Relaxed crystal structures

Be2SeS (Pmn21), relaxed in r2SCAN+rVV10:
{"group": "Pmn2_1", "cell": {"a": 3.54, "b": 7.081, "c": 4.996}, "sites": [["Se", "2a", 0, 0.1298, 0], ["S", "2a", 0, 0.6195, 0.0012], ["Be", "2a", 0, 0.3847, 0.2619], ["Be", "2a", 0, 0.8647, 0.2383]]}

AlSiCN (Pmn21), relaxed in r2SCAN+rVV10:
{"group": "Pmn2_1", "cell": {"a": 3.079, "b": 6.144, "c": 4.382}, "sites": [["Al", "2a", 0, 0.1275, 0], ["Si", "2a", 0, 0.6224, 0.018], ["C", "2a", 0, 0.3808, 0.2787], ["N", "2a", 0, 0.8699, 0.241]]}

GaAlN2 (Pmn21), relaxed in r2SCAN+rVV10:
{"group": "Pmn2_1", "cell": {"a": 3.139, "b": 5.437, "c": 5.079}, "sites": [["Al", "2a", 0, 0.0811, 0], ["Ga", "2a", 0, 0.4143, 0.5009], ["N", "2a", 0, 0.0751, 0.3743], ["N", "2a", 0, 0.4093, 0.884]]}

GaAlN2 (Pmn21), relaxed in r2SCAN+rVV10:
{"group": "Pmn2_1", "cell": {"a": 3.13, "b": 6.26, "c": 4.426}, "sites": [["Ga", "2a", 0, 0.1277, 0], ["Al", "2a", 0, 0.6222, -0.0011], ["N", "2a", 0, 0.3816, 0.2575], ["N", "2a", 0, 0.869, 0.2413]]}
